Relaxed surfaces of HfIr (Pm-3m)

Miller indices refer to the conventional cell with roughly a = 3.2 Å. A slab's termination, or an adsorbate's site, needn't be the most stable one. Unless it was free, the lattice is the bulk crystal's, which may come from another functional.

A (110) slab (7 Hf and 7 Ir atoms), relaxed in PBEsol with the first 6 atoms held:
14
Lattice="3.2479 0 0 0 4.5932 0 0 0 28.7797" pbc="T T F"
Hf 0 0 12.093
Ir 1.624 2.297 12.093
Ir 1.624 0 14.39
Hf 0 2.297 14.39
Hf 0 0 16.686
Ir 1.624 2.297 16.686
Hf 0 0 7.455
Ir 1.624 2.297 7.706
Ir 1.624 0 9.76
Hf 0 2.297 9.789
Ir 1.624 0 19.02
Hf 0 2.297 18.99
Ir 1.624 2.297 21.074
Hf 0 0 21.325

A (211) slab (12 Hf and 12 Ir atoms), relaxed in PBEsol with the first 8 atoms held:
24
Lattice="4.5932 0 0 0 5.6255 0 0 0 29.5854" pbc="T T F"
Ir 0 0.938 12.804
Hf 0 3.75 12.804
Hf 2.297 1.875 14.13
Ir 2.297 4.688 14.13
Hf 0 0 15.456
Ir 0 2.813 15.456
Ir 2.297 0.938 16.782
Hf 2.297 3.75 16.782
Hf 0 0.096 7.601
Ir 0 2.902 7.73
Hf 2.297 3.74 8.669
Ir 2.297 0.841 8.892
Hf 0 2.015 10.126
Ir 0 4.871 10.182
Ir 2.297 3 11.366
Hf 2.297 0.104 11.473
Hf 0 1.771 18.112
Ir 0 4.501 18.22
Ir 2.297 2.63 19.404
Hf 2.297 5.486 19.46
Ir 0 1.034 20.694
Hf 0 3.76 20.917
Ir 2.297 4.599 21.856
Hf 2.297 1.779 21.985

A (111) slab (16 Hf and 16 Ir atoms), relaxed in PBEsol with the first 14 atoms held:
32
Lattice="4.5932 0 0 0 7.9557 0 0 0 30.0014" pbc="T T F"
Ir 2.297 1.326 12.188
Ir 0 5.304 12.188
Hf 0 0 13.126
Hf 2.297 3.978 13.126
Ir 0 2.652 14.063
Ir 2.297 6.63 14.063
Hf 2.297 1.326 15.001
Hf 0 5.304 15.001
Ir 0 0 15.938
Ir 2.297 3.978 15.938
Hf 0 2.652 16.876
Hf 2.297 6.63 16.876
Ir 2.297 1.326 17.813
Ir 0 5.304 17.813
Hf 0 7.929 7.722
Ir 2.297 6.792 8.63
Ir 0 2.495 8.681
Hf 0 5.169 9.19
Hf 2.297 1.417 9.348
Ir 2.297 4.062 10.42
Ir 0 7.807 10.353
Hf 0 2.641 11.234
Hf 2.297 6.618 11.238
Hf 0 0.012 18.764
Hf 2.297 3.989 18.767
Ir 0 2.568 19.581
Ir 2.297 6.779 19.649
Hf 0 5.213 20.654
Hf 2.297 1.461 20.811
Ir 2.297 4.135 21.321
Ir 0 7.794 21.371
Hf 2.297 6.656 22.279

A (221) slab (28 Hf and 28 Ir atoms), relaxed in PBEsol with the first 26 atoms held:
56
Lattice="7.2625 0 0 -2.905 8.715 0 0 0 30.1569" pbc="T T F"
Hf 4.358 3.873 11.831
Hf 2.905 8.231 11.831
Ir -0.726 2.179 12.372
Ir -2.179 6.536 12.372
Hf 1.453 0.484 12.913
Hf 0 4.842 12.913
Ir 2.179 3.147 13.454
Ir 0.726 7.505 13.454
Hf 4.358 1.453 13.996
Hf 2.905 5.81 13.996
Ir 5.084 4.115 14.537
Ir 3.631 8.473 14.537
Hf 0 2.421 15.078
Hf -1.453 6.778 15.078
Ir 2.179 0.726 15.62
Ir 0.726 5.084 15.62
Hf 2.905 3.389 16.161
Hf 1.453 7.747 16.161
Ir 5.084 1.695 16.702
Ir 3.631 6.052 16.702
Hf 0 0 17.244
Hf -1.453 4.358 17.244
Ir 0.726 2.663 17.785
Ir -0.726 7.02 17.785
Hf 2.905 0.968 18.326
Hf 1.453 5.326 18.326
Hf 0.075 0.007 7.714
Ir 0.846 2.506 8.313
Ir -0.692 7.177 8.289
Hf 1.373 5.29 8.539
Hf 2.996 0.967 8.57
Ir 2.307 7.976 9.216
Ir 3.545 3.632 9.327
Hf 5.805 2.072 9.55
Hf 4.411 6.168 9.529
Ir 0.603 0.201 10.275
Ir -0.597 4.627 10.309
Hf -0.013 7.287 10.731
Hf 1.464 2.863 10.769
Ir 3.685 1.155 11.235
Ir 2.175 5.618 11.241
Ir 3.635 3.582 18.916
Ir 2.125 8.044 18.922
Hf 5.824 1.913 19.426
Hf 4.346 6.336 19.388
Ir -0.856 4.572 19.848
Ir 0.849 0.283 19.882
Hf 1.399 3.031 20.628
Hf 0.005 7.128 20.607
Ir 2.265 5.567 20.83
Ir 3.503 1.223 20.941
Hf 4.437 3.909 21.617
Hf 2.814 8.233 21.587
Ir 4.964 6.693 21.843
Ir 6.502 2.023 21.868
Hf 1.378 0.477 22.443
